Relaxed structures from a DFT study of the etch step *AlBr + HBr(g) → *AlBr-Br + H (on 1 N) (HBr splitting its H-Br bond; once the site has reacted with 1 HBr) on bare AlN(10-10)

They can include metastable forms, forms that only their symmetry keeps from distorting, and reference structures, such as a clean host or a free molecule. Many lattices were held, and may come from another functional. Learned potentials proposed many of the starting structures, and made any amorphous part.

A slab (48 Al, 1 Br, 1 H and 48 N atoms), relaxed in r2SCAN+rVV10 with the first 48 atoms held:
98
Lattice="10.556 0 0 -4.6852 8.7729 0 0 0 25" pbc="T T F"
N 8.3 0.931 6.001
N 0.482 2.393 6
N 3.22 3.856 6
N 5.958 5.318 6
N -1.861 6.78 6
N 0.877 8.242 6
Al 1.306 0.851 6.201
Al 4.044 2.313 6.201
Al 6.782 3.775 6.202
Al -1.037 5.237 6.201
Al 1.701 6.699 6.201
Al 4.439 8.161 6.201
Al 6.656 0.716 6.763
N 3.024 0.928 6.84
Al -1.162 2.178 6.763
N 5.762 2.39 6.84
Al 1.576 3.64 6.763
N -2.057 3.853 6.84
Al 4.313 5.102 6.763
N 0.681 5.315 6.84
Al -3.505 6.564 6.763
N 3.419 6.777 6.84
Al -0.767 8.026 6.763
N -4.399 8.239 6.84
N 6.92 0.221 8.64
N -0.898 1.683 8.64
N 1.84 3.146 8.64
N 4.577 4.608 8.64
N -3.241 6.07 8.64
N -0.503 7.532 8.64
Al -0.009 0.019 8.68
Al 2.728 1.482 8.68
Al 5.466 2.944 8.681
Al -2.352 4.406 8.681
Al 0.386 5.868 8.68
Al 3.124 7.33 8.68
Al 5.277 0.003 9.512
N 1.644 0.218 9.535
Al 8.015 1.465 9.512
N 4.381 1.68 9.535
Al 0.197 2.927 9.512
N 7.119 3.143 9.536
Al 2.934 4.389 9.512
N -0.699 4.605 9.535
Al 5.673 5.851 9.512
N 2.039 6.067 9.535
Al -2.146 7.314 9.512
N 4.777 7.529 9.535
Al 1.37 0.731 11.342
N 8.283 0.952 11.325
Al 4.103 2.2 11.333
N 0.472 2.407 11.324
Al 6.845 3.654 11.343
N 3.209 3.875 11.323
Al -0.982 5.124 11.343
N 5.952 5.333 11.325
Al 1.761 6.586 11.342
N -1.869 6.805 11.324
Al 4.502 8.052 11.343
N 0.868 8.259 11.313
Al 6.629 0.731 12.197
N 3.025 0.954 12.214
Al 9.37 2.209 12.182
N 5.738 2.404 12.215
Al 1.548 3.681 12.168
N 8.482 3.875 12.217
Al 4.294 5.147 12.168
N 0.661 5.339 12.205
Al -3.518 6.601 12.183
N 3.409 6.806 12.205
Al -0.765 8.056 12.197
N -4.409 8.266 12.217
N 6.91 0.207 14.01
Al 2.709 1.424 14.034
N 9.668 1.657 14.023
Al 5.524 2.927 14.035
N 1.858 3.111 14.011
N 4.595 4.572 14.012
N -3.225 6.047 14.023
N -0.486 7.532 14.009
Al -2.334 4.37 14.097
Al 0.387 5.849 14.08
Al 3.138 7.318 14.079
Al -4.674 8.757 14.096
Al 2.859 4.53 14.605
Al 7.947 1.561 14.672
Al 0.133 3.046 14.653
Al 5.609 5.971 14.652
Al -2.187 7.425 14.673
N 4.394 1.656 14.84
N -0.688 4.589 14.845
N 2.043 6.058 14.798
N 4.783 7.511 14.844
N 1.66 0.199 14.858
N 7.126 3.117 14.857
Al 0.606 8.747 14.928
H 4.271 1.883 15.83
Br 0.782 8.39 17.198

A slab (48 Al, 1 Br, 1 H and 48 N atoms), relaxed in r2SCAN+rVV10 with the first 48 atoms held:
98
Lattice="10.556 0 0 -4.6852 8.7729 0 0 0 25" pbc="T T F"
N 8.3 0.931 6.001
N 0.482 2.393 6
N 3.22 3.856 6
N 5.958 5.318 6
N -1.861 6.78 6
N 0.877 8.242 6
Al 1.306 0.851 6.201
Al 4.044 2.313 6.201
Al 6.782 3.775 6.202
Al -1.037 5.237 6.201
Al 1.701 6.699 6.201
Al 4.439 8.161 6.201
Al 6.656 0.716 6.763
N 3.024 0.928 6.84
Al -1.162 2.178 6.763
N 5.762 2.39 6.84
Al 1.576 3.64 6.763
N -2.057 3.853 6.84
Al 4.313 5.102 6.763
N 0.681 5.315 6.84
Al -3.505 6.564 6.763
N 3.419 6.777 6.84
Al -0.767 8.026 6.763
N -4.399 8.239 6.84
N 6.92 0.221 8.64
N -0.898 1.683 8.64
N 1.84 3.146 8.64
N 4.577 4.608 8.64
N -3.241 6.07 8.64
N -0.503 7.532 8.64
Al -0.009 0.019 8.68
Al 2.728 1.482 8.68
Al 5.466 2.944 8.681
Al -2.352 4.406 8.681
Al 0.386 5.868 8.68
Al 3.124 7.33 8.68
Al 5.277 0.003 9.512
N 1.644 0.218 9.535
Al 8.015 1.465 9.512
N 4.381 1.68 9.535
Al 0.197 2.927 9.512
N 7.119 3.143 9.536
Al 2.934 4.389 9.512
N -0.699 4.605 9.535
Al 5.673 5.851 9.512
N 2.039 6.067 9.535
Al -2.146 7.314 9.512
N 4.777 7.529 9.535
Al 1.37 0.731 11.342
N 8.28 0.945 11.319
Al 4.113 2.198 11.341
N 0.472 2.413 11.32
Al 6.845 3.665 11.346
N 3.22 3.88 11.319
Al -0.981 5.133 11.335
N 5.962 5.343 11.328
Al 1.757 6.586 11.345
N -1.87 6.798 11.316
Al 4.496 8.039 11.341
N 0.854 8.254 11.327
Al 6.624 0.742 12.18
N 3.015 0.957 12.196
Al 9.369 2.204 12.159
N 5.756 2.419 12.217
Al 1.567 3.675 12.158
N -2.054 3.882 12.23
Al 4.309 5.143 12.18
N 0.655 5.329 12.229
Al -3.505 6.613 12.208
N 3.399 6.797 12.217
Al -0.806 8.054 12.206
N 6.137 8.262 12.196
N 6.915 0.186 14.019
N 9.644 1.645 13.981
N 1.88 3.136 13.981
N 4.61 4.592 14.02
N -3.201 6.076 14.032
N -0.529 7.503 14.028
Al 2.761 1.44 14.057
Al 5.486 2.909 14.097
Al 8.174 4.382 14.06
Al 0.423 5.88 14.059
Al 3.141 7.294 14.096
Al 5.879 8.742 14.057
Al 7.938 1.567 14.643
Al 0.217 2.891 14.637
Al 2.893 4.511 14.643
Al 5.192 0.1 14.674
Al 5.639 5.977 14.674
N 1.614 0.275 14.811
N 4.392 1.663 14.841
N 4.785 7.511 14.841
N 7.139 3.124 14.859
N -0.644 4.503 14.875
N 2.043 6.04 14.859
Al -2.218 7.455 14.939
H -0.813 4.824 15.837
Br -1.807 6.742 17.136

A slab (48 Al, 2 Br, 2 H and 48 N atoms), relaxed in r2SCAN+rVV10 with the first 48 atoms held:
100
Lattice="10.556 0 0 -4.6852 8.7729 0 0 0 25" pbc="T T F"
N 8.3 0.931 6.001
N 0.482 2.393 6
N 3.22 3.856 6
N 5.958 5.318 6
N -1.861 6.78 6
N 0.877 8.242 6
Al 1.306 0.851 6.201
Al 4.044 2.313 6.201
Al 6.782 3.775 6.202
Al -1.037 5.237 6.201
Al 1.701 6.699 6.201
Al 4.439 8.161 6.201
Al 6.656 0.716 6.763
N 3.024 0.928 6.84
Al -1.162 2.178 6.763
N 5.762 2.39 6.84
Al 1.576 3.64 6.763
N -2.057 3.853 6.84
Al 4.313 5.102 6.763
N 0.681 5.315 6.84
Al -3.505 6.564 6.763
N 3.419 6.777 6.84
Al -0.767 8.026 6.763
N -4.399 8.239 6.84
N 6.92 0.221 8.64
N -0.898 1.683 8.64
N 1.84 3.146 8.64
N 4.577 4.608 8.64
N -3.241 6.07 8.64
N -0.503 7.532 8.64
Al -0.009 0.019 8.68
Al 2.728 1.482 8.68
Al 5.466 2.944 8.681
Al -2.352 4.406 8.681
Al 0.386 5.868 8.68
Al 3.124 7.33 8.68
Al 5.277 0.003 9.512
N 1.644 0.218 9.535
Al 8.015 1.465 9.512
N 4.381 1.68 9.535
Al 0.197 2.927 9.512
N 7.119 3.143 9.536
Al 2.934 4.389 9.512
N -0.699 4.605 9.535
Al 5.673 5.851 9.512
N 2.039 6.067 9.535
Al -2.146 7.314 9.512
N 4.777 7.529 9.535
Al 1.369 0.737 11.328
N 8.276 0.944 11.33
Al 4.103 2.19 11.347
N 0.471 2.408 11.325
Al 6.836 3.657 11.335
N 3.214 3.879 11.34
Al -0.973 5.136 11.337
N 5.946 5.336 11.304
Al 1.764 6.589 11.346
N -1.86 6.81 11.308
Al 4.488 8.052 11.331
N 0.86 8.257 11.331
Al -3.511 6.592 12.145
Al 6.61 0.741 12.218
N 2.993 0.931 12.213
Al 9.364 2.21 12.161
N 5.743 2.418 12.203
Al 1.551 3.689 12.177
N -2.062 3.868 12.183
Al 4.322 5.141 12.208
N 0.666 5.351 12.216
N 3.426 6.809 12.228
Al -0.776 8.041 12.245
N 6.139 8.266 12.221
N -3.228 6.067 13.891
N 6.916 0.194 14.04
Al 2.798 1.453 14.028
N 9.667 1.645 14.045
N 1.831 3.088 14.013
Al 8.208 4.394 14.019
N 4.632 4.618 14.048
Al 5.873 8.763 14.006
Al 5.469 2.907 14.072
Al 0.405 5.875 14.106
Al 3.079 7.28 14.057
N -0.513 7.536 14.079
Al 7.907 1.606 14.645
Al 0.101 3.095 14.617
Al 2.907 4.45 14.654
N 4.37 1.697 14.823
N 7.12 3.165 14.804
N -0.723 4.627 14.817
Al 5.778 5.848 14.848
N 2.078 5.988 14.816
N 1.667 0.154 14.876
Al -2.168 7.226 14.856
N 4.803 7.477 14.875
Al 5.22 0.103 14.975
H 1.549 0.432 15.853
H 4.656 7.738 15.853
Br 7.163 6.271 16.924
Br 0.883 8.312 17.201

A slab (48 Al, 2 Br, 2 H and 48 N atoms), relaxed in r2SCAN+rVV10 with the first 48 atoms held:
100
Lattice="10.556 0 0 -4.6852 8.7729 0 0 0 25" pbc="T T F"
N 8.3 0.931 6.001
N 0.482 2.393 6
N 3.22 3.856 6
N 5.958 5.318 6
N -1.861 6.78 6
N 0.877 8.242 6
Al 1.306 0.851 6.201
Al 4.044 2.313 6.201
Al 6.782 3.775 6.202
Al -1.037 5.237 6.201
Al 1.701 6.699 6.201
Al 4.439 8.161 6.201
Al 6.656 0.716 6.763
N 3.024 0.928 6.84
Al -1.162 2.178 6.763
N 5.762 2.39 6.84
Al 1.576 3.64 6.763
N -2.057 3.853 6.84
Al 4.313 5.102 6.763
N 0.681 5.315 6.84
Al -3.505 6.564 6.763
N 3.419 6.777 6.84
Al -0.767 8.026 6.763
N -4.399 8.239 6.84
N 6.92 0.221 8.64
N -0.898 1.683 8.64
N 1.84 3.146 8.64
N 4.577 4.608 8.64
N -3.241 6.07 8.64
N -0.503 7.532 8.64
Al -0.009 0.019 8.68
Al 2.728 1.482 8.68
Al 5.466 2.944 8.681
Al -2.352 4.406 8.681
Al 0.386 5.868 8.68
Al 3.124 7.33 8.68
Al 5.277 0.003 9.512
N 1.644 0.218 9.535
Al 8.015 1.465 9.512
N 4.381 1.68 9.535
Al 0.197 2.927 9.512
N 7.119 3.143 9.536
Al 2.934 4.389 9.512
N -0.699 4.605 9.535
Al 5.673 5.851 9.512
N 2.039 6.067 9.535
Al -2.146 7.314 9.512
N 4.777 7.529 9.535
Al 1.361 0.732 11.329
N 8.279 0.945 11.342
Al 4.104 2.199 11.339
N 0.465 2.405 11.326
Al 6.835 3.661 11.344
N 3.218 3.88 11.327
Al -0.976 5.132 11.338
N 5.956 5.346 11.328
Al 1.766 6.586 11.337
N -1.881 6.798 11.308
Al 4.499 8.047 11.337
N 0.871 8.26 11.308
Al 6.606 0.739 12.212
N 2.99 0.947 12.201
Al 9.36 2.224 12.171
N 5.741 2.411 12.207
Al 1.561 3.677 12.168
N -2.073 3.887 12.206
Al 4.319 5.138 12.208
N 0.679 5.332 12.193
Al -3.501 6.579 12.231
N 3.419 6.811 12.224
Al -0.786 8.053 12.164
N -4.407 8.255 12.233
N -0.486 7.518 13.91
Al 2.793 1.465 14.023
N 9.674 1.643 14.038
N 1.843 3.103 14.017
N 4.604 4.605 14.017
Al 3.084 7.276 14.048
Al -4.675 8.755 14.014
N 6.895 0.178 14.079
Al 5.465 2.908 14.082
Al -2.355 4.408 14.074
Al 0.41 5.861 14.053
N -3.224 6.098 14.059
Al 7.918 1.598 14.628
Al 0.108 3.091 14.614
Al 2.897 4.482 14.668
Al 5.147 0.048 14.836
N 4.379 1.664 14.835
N 7.122 3.14 14.8
N -0.704 4.626 14.809
N 2.054 6.022 14.837
N 1.67 0.167 14.869
Al 5.7 5.819 14.941
Al -2.041 7.295 14.886
N 4.784 7.501 14.853
H 1.592 0.457 15.847
H 4.637 7.719 15.842
Br -0.764 7.645 16.95
Br 5.911 5.532 17.218

A slab (48 Al, 2 Br, 2 H and 48 N atoms), relaxed in r2SCAN+rVV10 with the first 48 atoms held:
100
Lattice="10.556 0 0 -4.6852 8.7729 0 0 0 25" pbc="T T F"
N 8.3 0.931 6.001
N 0.482 2.393 6
N 3.22 3.856 6
N 5.958 5.318 6
N -1.861 6.78 6
N 0.877 8.242 6
Al 1.306 0.851 6.201
Al 4.044 2.313 6.201
Al 6.782 3.775 6.202
Al -1.037 5.237 6.201
Al 1.701 6.699 6.201
Al 4.439 8.161 6.201
Al 6.656 0.716 6.763
N 3.024 0.928 6.84
Al -1.162 2.178 6.763
N 5.762 2.39 6.84
Al 1.576 3.64 6.763
N -2.057 3.853 6.84
Al 4.313 5.102 6.763
N 0.681 5.315 6.84
Al -3.505 6.564 6.763
N 3.419 6.777 6.84
Al -0.767 8.026 6.763
N -4.399 8.239 6.84
N 6.92 0.221 8.64
N -0.898 1.683 8.64
N 1.84 3.146 8.64
N 4.577 4.608 8.64
N -3.241 6.07 8.64
N -0.503 7.532 8.64
Al -0.009 0.019 8.68
Al 2.728 1.482 8.68
Al 5.466 2.944 8.681
Al -2.352 4.406 8.681
Al 0.386 5.868 8.68
Al 3.124 7.33 8.68
Al 5.277 0.003 9.512
N 1.644 0.218 9.535
Al 8.015 1.465 9.512
N 4.381 1.68 9.535
Al 0.197 2.927 9.512
N 7.119 3.143 9.536
Al 2.934 4.389 9.512
N -0.699 4.605 9.535
Al 5.673 5.851 9.512
N 2.039 6.067 9.535
Al -2.146 7.314 9.512
N 4.777 7.529 9.535
Al 1.363 0.733 11.332
N 8.289 0.948 11.331
Al 4.101 2.198 11.338
N 0.471 2.409 11.329
Al 6.834 3.665 11.342
N 3.213 3.877 11.32
Al -0.976 5.132 11.341
N 5.954 5.346 11.323
Al 1.764 6.587 11.338
N -1.883 6.798 11.319
Al 4.503 8.047 11.333
N 0.864 8.259 11.317
Al 6.62 0.749 12.182
N 2.993 0.945 12.211
Al 9.364 2.23 12.168
N 5.74 2.41 12.203
Al 1.563 3.685 12.176
N -2.076 3.888 12.204
Al 4.314 5.134 12.194
N 0.676 5.341 12.202
Al -3.508 6.574 12.24
N 3.421 6.81 12.214
Al -0.793 8.045 12.187
N -4.407 8.253 12.23
N 6.926 0.186 14.035
Al 2.789 1.47 14.032
N -0.879 1.644 14.028
N 1.857 3.116 14.027
N 4.589 4.6 13.987
Al 3.095 7.273 14.035
N -0.5 7.518 13.969
Al -4.676 8.757 14.009
Al 5.463 2.919 14.078
Al 8.199 4.411 14.078
Al 0.404 5.857 14.074
N -3.247 6.09 14.069
Al 7.929 1.608 14.616
Al 0.12 3.079 14.615
Al 5.192 0.085 14.712
Al 2.902 4.501 14.692
N 4.389 1.657 14.843
N 7.119 3.14 14.797
N -0.7 4.606 14.8
N 2.051 6.042 14.841
N 1.659 0.19 14.855
Al 5.67 5.801 14.941
Al -2.088 7.29 14.935
N 4.787 7.502 14.853
H 1.578 0.449 15.842
H 4.623 7.718 15.84
Br -1.397 7.256 17.146
Br 5.502 5.303 17.184

A slab (48 Al, 2 Br, 2 H and 48 N atoms), relaxed in r2SCAN+rVV10 with the first 48 atoms held:
100
Lattice="10.556 0 0 -4.6852 8.7729 0 0 0 25" pbc="T T F"
N 8.3 0.931 6.001
N 0.482 2.393 6
N 3.22 3.856 6
N 5.958 5.318 6
N -1.861 6.78 6
N 0.877 8.242 6
Al 1.306 0.851 6.201
Al 4.044 2.313 6.201
Al 6.782 3.775 6.202
Al -1.037 5.237 6.201
Al 1.701 6.699 6.201
Al 4.439 8.161 6.201
Al 6.656 0.716 6.763
N 3.024 0.928 6.84
Al -1.162 2.178 6.763
N 5.762 2.39 6.84
Al 1.576 3.64 6.763
N -2.057 3.853 6.84
Al 4.313 5.102 6.763
N 0.681 5.315 6.84
Al -3.505 6.564 6.763
N 3.419 6.777 6.84
Al -0.767 8.026 6.763
N -4.399 8.239 6.84
N 6.92 0.221 8.64
N -0.898 1.683 8.64
N 1.84 3.146 8.64
N 4.577 4.608 8.64
N -3.241 6.07 8.64
N -0.503 7.532 8.64
Al -0.009 0.019 8.68
Al 2.728 1.482 8.68
Al 5.466 2.944 8.681
Al -2.352 4.406 8.681
Al 0.386 5.868 8.68
Al 3.124 7.33 8.68
Al 5.277 0.003 9.512
N 1.644 0.218 9.535
Al 8.015 1.465 9.512
N 4.381 1.68 9.535
Al 0.197 2.927 9.512
N 7.119 3.143 9.536
Al 2.934 4.389 9.512
N -0.699 4.605 9.535
Al 5.673 5.851 9.512
N 2.039 6.067 9.535
Al -2.146 7.314 9.512
N 4.777 7.529 9.535
Al 1.364 0.735 11.333
N 8.29 0.944 11.324
Al 4.107 2.196 11.34
N 0.47 2.412 11.323
Al 6.836 3.664 11.341
N 3.215 3.874 11.323
Al -0.979 5.126 11.343
N 5.953 5.345 11.325
Al 1.765 6.589 11.343
N -1.877 6.795 11.317
Al 4.503 8.04 11.342
N 0.861 8.261 11.319
Al 6.631 0.741 12.18
N 3 0.945 12.211
Al 9.366 2.217 12.167
N 5.748 2.41 12.214
Al 1.558 3.684 12.163
N 8.477 3.877 12.213
Al 4.305 5.145 12.187
N 0.67 5.341 12.207
Al -3.509 6.591 12.219
N 3.408 6.808 12.218
Al -0.794 8.043 12.187
N -4.401 8.265 12.219
N 6.926 0.195 14.025
Al 2.783 1.47 14.028
N -0.883 1.652 14.013
N 1.852 3.113 14.009
N 4.593 4.59 14.002
N -3.23 6.076 14.042
N -0.505 7.52 13.987
Al 5.835 8.726 14.039
Al 5.474 2.911 14.079
Al 8.202 4.395 14.081
Al 0.401 5.857 14.078
Al 3.151 7.295 14.1
Al 7.948 1.581 14.646
Al 0.117 3.074 14.598
Al 2.878 4.509 14.639
Al 5.202 0.099 14.675
N 1.654 0.197 14.836
N -0.7 4.602 14.813
Al 5.626 5.937 14.775
N 2.047 6.048 14.846
N 4.386 1.66 14.855
N 7.121 3.127 14.859
Al -2.111 7.301 14.914
N 4.79 7.512 14.877
H 1.549 0.437 15.825
Br 5.987 4.824 17.095
Br -1.63 7.173 17.19
H 5.48 5.935 17.861

A slab (48 Al, 2 Br, 2 H and 48 N atoms), relaxed in r2SCAN+rVV10 with the first 48 atoms held:
100
Lattice="10.556 0 0 -4.6852 8.7729 0 0 0 25" pbc="T T F"
N 8.3 0.931 6.001
N 0.482 2.393 6
N 3.22 3.856 6
N 5.958 5.318 6
N -1.861 6.78 6
N 0.877 8.242 6
Al 1.306 0.851 6.201
Al 4.044 2.313 6.201
Al 6.782 3.775 6.202
Al -1.037 5.237 6.201
Al 1.701 6.699 6.201
Al 4.439 8.161 6.201
Al 6.656 0.716 6.763
N 3.024 0.928 6.84
Al -1.162 2.178 6.763
N 5.762 2.39 6.84
Al 1.576 3.64 6.763
N -2.057 3.853 6.84
Al 4.313 5.102 6.763
N 0.681 5.315 6.84
Al -3.505 6.564 6.763
N 3.419 6.777 6.84
Al -0.767 8.026 6.763
N -4.399 8.239 6.84
N 6.92 0.221 8.64
N -0.898 1.683 8.64
N 1.84 3.146 8.64
N 4.577 4.608 8.64
N -3.241 6.07 8.64
N -0.503 7.532 8.64
Al -0.009 0.019 8.68
Al 2.728 1.482 8.68
Al 5.466 2.944 8.681
Al -2.352 4.406 8.681
Al 0.386 5.868 8.68
Al 3.124 7.33 8.68
Al 5.277 0.003 9.512
N 1.644 0.218 9.535
Al 8.015 1.465 9.512
N 4.381 1.68 9.535
Al 0.197 2.927 9.512
N 7.119 3.143 9.536
Al 2.934 4.389 9.512
N -0.699 4.605 9.535
Al 5.673 5.851 9.512
N 2.039 6.067 9.535
Al -2.146 7.314 9.512
N 4.777 7.529 9.535
Al 1.367 0.737 11.331
N 8.284 0.945 11.326
Al 4.108 2.19 11.343
N 0.47 2.412 11.321
Al 6.837 3.658 11.342
N 3.211 3.869 11.323
Al -0.977 5.129 11.341
N 5.951 5.342 11.321
Al 1.763 6.593 11.343
N -1.864 6.804 11.322
Al 4.498 8.045 11.341
N 0.86 8.261 11.325
Al 6.624 0.74 12.2
N 2.999 0.937 12.211
Al 9.365 2.216 12.163
N 5.747 2.412 12.211
Al 1.552 3.686 12.164
N 8.482 3.878 12.206
Al 4.298 5.14 12.174
N 0.667 5.347 12.208
Al -3.505 6.596 12.184
N 3.41 6.805 12.216
Al -0.777 8.048 12.223
N -4.401 8.266 12.216
N 6.921 0.198 14.026
Al 2.793 1.466 14.023
N -0.88 1.656 14.014
N 1.842 3.102 14.001
N 4.599 4.582 14.003
N -3.231 6.067 14.002
Al 5.835 8.74 14.032
Al 5.48 2.901 14.085
Al 8.203 4.383 14.073
Al 0.408 5.863 14.082
Al 3.134 7.298 14.098
N -0.496 7.536 14.052
Al 7.945 1.581 14.645
Al 0.113 3.083 14.598
Al 2.883 4.481 14.637
Al 5.616 5.962 14.649
Al 5.235 0.107 14.839
N 1.658 0.186 14.845
N 4.374 1.679 14.843
N 7.128 3.128 14.843
N -0.704 4.613 14.814
N 2.062 6.019 14.827
Al -2.139 7.288 14.868
N 4.791 7.512 14.863
H 1.525 0.439 15.826
Br -2.097 6.83 17.229
H -0.394 7.607 17.325
Br 1.013 8.308 17.26
